Relaxed crystal structures

Sr5Sn3 (I4/mcm), relaxed in r2SCAN+rVV10:
{"group": "I4/mcm", "cell": {"a": 8.57, "c": 16.308}, "sites": [["Sr", "4c", 0, 0, 0], ["Sr", "16l", 0.1781, 0.6781, 0.1407], ["Sn", "4a", 0, 0, 0.25], ["Sn", "8h", 0.3801, 0.8801, 0]]}

SrAgSn (P63/mmc), relaxed in r2SCAN+rVV10:
{"group": "P6_3/mmc", "cell": {"a": 4.799, "c": 8.455}, "sites": [["Sr", "2a", 0, 0, 0], ["Ag", "2c", "1/3", "2/3", 0.25], ["Sn", "2d", "1/3", "2/3", 0.75]]}

SrSn2 (Cmcm), relaxed in r2SCAN+rVV10:
{"group": "Cmcm", "cell": {"a": 4.194, "b": 20.939, "c": 4.424}, "sites": [["Sr", "4c", 0, 0.1132, 0.25], ["Sn", "4c", 0, 0.7511, 0.25], ["Sn", "4c", 0, 0.4579, 0.25]]}

SrPbSn (Cmcm), relaxed in r2SCAN+rVV10:
{"group": "Cmcm", "cell": {"a": 5.064, "b": 16.905, "c": 4.407}, "sites": [["Sr", "4c", 0, 0.0931, 0.25], ["Pb", "4c", 0, 0.7286, 0.25], ["Sn", "4c", 0, 0.4384, 0.25]]}

NaSr2Sn3 (Cmcm), relaxed in r2SCAN+rVV10:
{"group": "Cmcm", "cell": {"a": 4.977, "b": 35.74, "c": 4.488}, "sites": [["Sr", "4c", 0, 0.0473, 0.25], ["Na", "4c", 0, 0.3789, 0.25], ["Sr", "4c", 0, 0.7108, 0.25], ["Sn", "4c", 0, 0.1407, 0.25], ["Sn", "4c", 0, 0.4738, 0.25], ["Sn", "4c", 0, 0.8078, 0.25]]}

Sr2GaSn (Amm2), relaxed in r2SCAN+rVV10:
{"group": "Amm2", "cell": {"a": 4.478, "b": 4.834, "c": 12.024}, "sites": [["Sr", "2a", 0, 0, 0.137], ["Sn", "2a", 0, 0, 0.4293], ["Sr", "2b", 0.5, 0, 0.857], ["Ga", "2b", 0.5, 0, 0.5696]]}

LiSr2Sn3 (Cmcm), relaxed in r2SCAN+rVV10:
{"group": "Cmcm", "cell": {"a": 4.884, "b": 35.424, "c": 4.469}, "sites": [["Sr", "4c", 0, 0.0472, 0.25], ["Li", "4c", 0, 0.3752, 0.25], ["Sr", "4c", 0, 0.7106, 0.25], ["Sn", "4c", 0, 0.1391, 0.25], ["Sn", "4c", 0, 0.4733, 0.25], ["Sn", "4c", 0, 0.809, 0.25]]}

LiSr2Sn3 (P6/mmm), relaxed in r2SCAN+rVV10:
{"group": "P6/mmm", "cell": {"a": 9.478, "c": 4.653}, "sites": [["Sr", "1a", 0, 0, 0], ["Sr", "3f", 0.5, 0, 0], ["Li", "2d", "1/3", "2/3", 0.5], ["Sn", "6m", 0.1727, 0.3454, 0.5]]}

Sr3Sn3Bi (Cmcm), relaxed in r2SCAN+rVV10:
{"group": "Cmcm", "cell": {"a": 4.927, "b": 42.531, "c": 4.52}, "sites": [["Sr", "4c", 0, 0.0391, 0.25], ["Sr", "4c", 0, 0.3953, 0.25], ["Sr", "4c", 0, 0.6874, 0.25], ["Sn", "4c", 0, 0.4781, 0.25], ["Sn", "4c", 0, 0.1194, 0.25], ["Sn", "4c", 0, 0.8364, 0.25], ["Bi", "4c", 0, 0.2457, 0.25]]}

LiSr2Sn3 (Pmmn), relaxed in r2SCAN+rVV10:
{"group": "Pmmn", "origin": 2, "cell": {"a": 4.856, "b": 4.496, "c": 16.193}, "sites": [["Sr", "2a", 0.25, 0.25, 0.9133], ["Sr", "2b", 0.25, 0.75, 0.6791], ["Sn", "2a", 0.25, 0.25, 0.1281], ["Sn", "2b", 0.25, 0.75, 0.2394], ["Sn", "2a", 0.25, 0.25, 0.5022], ["Li", "2b", 0.25, 0.75, 0.4033]]}

LiSr2Sn3 (Pmmn), relaxed in PBE:
{"group": "Pmmn", "origin": 2, "cell": {"a": 4.923, "b": 4.538, "c": 16.315}, "sites": [["Sr", "2a", 0.25, 0.25, 0.9123], ["Sr", "2b", 0.25, 0.75, 0.6783], ["Sn", "2a", 0.25, 0.25, 0.1274], ["Sn", "2b", 0.25, 0.75, 0.2402], ["Sn", "2a", 0.25, 0.25, 0.5027], ["Li", "2b", 0.25, 0.75, 0.4039]]}
